Relaxed crystal structures

K2Ag3In (Pmma), relaxed in r2SCAN:
{"group": "Pmma", "cell": {"a": 5.575, "b": 6.601, "c": 9.23}, "sites": [["K", "2e", 0.25, 0, 0.3749], ["K", "2f", 0.25, 0.5, 0.141], ["Ag", "2a", 0, 0, 0], ["Ag", "4k", 0.25, 0.2124, 0.7869], ["In", "2f", 0.25, 0.5, 0.5739]]}

CuAg3Au2 (C2/m), relaxed in r2SCAN:
{"group": "C2/m", "cell": {"a": 9.004, "b": 3.992, "c": 5.755, "beta": 107.42}, "sites": [["Cu", "2a", 0, 0, 0], ["Au", "4i", 0.3353, 0, 0.1608], ["Ag", "4i", 0.6632, 0, 0.3286], ["Ag", "2c", 0, 0, 0.5]]}

MnAg3Au2 (C2/m), relaxed in r2SCAN:
{"group": "C2/m", "cell": {"a": 8.95, "b": 4.071, "c": 5.852, "beta": 105.7}, "sites": [["Mn", "2a", 0, 0, 0], ["Au", "4i", 0.3361, 0, 0.1605], ["Ag", "4i", 0.6667, 0, 0.3357], ["Ag", "2c", 0, 0, 0.5]]}

CuAg3Zn2 (C2/m), relaxed in r2SCAN:
{"group": "C2/m", "cell": {"a": 8.766, "b": 3.985, "c": 5.544, "beta": 109.44}, "sites": [["Cu", "2a", 0, 0, 0], ["Zn", "4i", 0.3257, 0, 0.164], ["Ag", "4i", 0.6573, 0, 0.3117], ["Ag", "2c", 0, 0, 0.5]]}

ScAg3Hg2 (C2/m), relaxed in r2SCAN:
{"group": "C2/m", "cell": {"a": 9.2, "b": 4.115, "c": 6.342, "beta": 104.81}, "sites": [["Sc", "2a", 0, 0, 0], ["Hg", "4i", 0.3377, 0, 0.1862], ["Ag", "4i", 0.6663, 0, 0.3379], ["Ag", "2c", 0, 0, 0.5]]}

ScAg3Hg2 (P-62m), relaxed in r2SCAN:
{"group": "P-62m", "cell": {"a": 5.128, "c": 5.038}, "sites": [["Sc", "1a", 0, 0, 0], ["Hg", "2c", "1/3", "2/3", 0], ["Ag", "3g", 0.3244, 0, 0.5]]}

ScAg3Hg2 (Amm2), relaxed in r2SCAN:
{"group": "Amm2", "cell": {"a": 10.059, "b": 8.962, "c": 5.116}, "sites": [["Sc", "2a", 0, 0, 0.0282], ["Hg", "4d", 0, 0.3315, 0.0286], ["Sc", "2b", 0.5, 0, 0], ["Ag", "4e", 0.5, 0.3297, 0.003], ["Hg", "4c", 0.2615, 0, 0.3287], ["Ag", "8f", 0.2587, 0.1649, 0.8319]]}

ScAg3Hg2 (C2/m), relaxed in r2SCAN:
{"group": "C2/m", "cell": {"a": 5.108, "b": 8.833, "c": 10.388, "beta": 95.12}, "sites": [["Sc", "4i", 0.7707, 0, 0.1305], ["Hg", "8j", 0.7731, 0.3334, 0.1443], ["Ag", "4i", 0.1406, 0, 0.3889], ["Ag", "8j", 0.1473, 0.3354, 0.3847]]}

ScAg3Hg2 (C2/m), relaxed in r2SCAN:
{"group": "C2/m", "cell": {"a": 5.123, "b": 8.875, "c": 20.325, "beta": 92.28}, "sites": [["Sc", "4i", 0.7662, 0, 0.0688], ["Hg", "8j", 0.7666, 0.3334, 0.071], ["Ag", "4i", 0.1083, 0, 0.1962], ["Ag", "8j", 0.1218, 0.3386, 0.1937], ["Sc", "4i", 0.7956, 0, 0.3177], ["Hg", "8j", 0.7966, 0.3331, 0.319], ["Ag", "4i", 0.1504, 0, 0.4431], ["Ag", "8j", 0.1551, 0.3346, 0.442]]}

LuAg3Hg2 (P-62m), relaxed in r2SCAN:
{"group": "P-62m", "cell": {"a": 5.219, "c": 5.077}, "sites": [["Lu", "1a", 0, 0, 0], ["Hg", "2c", "1/3", "2/3", 0], ["Ag", "3g", 0.3278, 0, 0.5]]}

LuAgHg2 (Fm-3m), relaxed in r2SCAN:
{"group": "Fm-3m", "cell": {"a": 6.957}, "sites": [["Lu", "4a", 0, 0, 0], ["Ag", "4b", 0.5, 0.5, 0.5], ["Hg", "8c", 0.25, 0.25, 0.25]]}

ScAg3In2 (P-62m), relaxed in r2SCAN:
{"group": "P-62m", "cell": {"a": 5.325, "c": 4.863}, "sites": [["Sc", "1a", 0, 0, 0], ["In", "2c", "1/3", "2/3", 0], ["Ag", "3g", 0.3277, 0, 0.5]]}

ScAg3Hg2 (C2/m), relaxed in r2SCAN:
{"group": "C2/m", "cell": {"a": 5.044, "b": 9.002, "c": 5.14, "beta": 99.02}, "sites": [["Sc", "2a", 0, 0, 0], ["Hg", "4g", 0, 0.3325, 0], ["Ag", "2d", 0, 0.5, 0.5], ["Ag", "4h", 0, 0.1626, 0.5]]}

ScAg3Hg2 (P4/mmm), relaxed in r2SCAN:
{"group": "P4/mmm", "cell": {"a": 3.426, "c": 9.876}, "sites": [["Sc", "1a", 0, 0, 0], ["Hg", "2h", 0.5, 0.5, 0.1809], ["Ag", "2g", 0, 0, 0.3476], ["Ag", "1d", 0.5, 0.5, 0.5]]}

ScAg3Hg2 (P21/m), relaxed in r2SCAN:
{"group": "P2_1/m", "cell": {"a": 9.32, "b": 4.922, "c": 5.003, "beta": 90.69}, "sites": [["Sc", "2e", 0.8376, 0.25, 0.8278], ["Hg", "2e", 0.0119, 0.25, 0.3218], ["Hg", "2e", 0.6598, 0.25, 0.3298], ["Ag", "2e", 0.1768, 0.25, 0.8222], ["Ag", "2e", 0.3382, 0.25, 0.3119], ["Ag", "2e", 0.5024, 0.25, 0.8251]]}
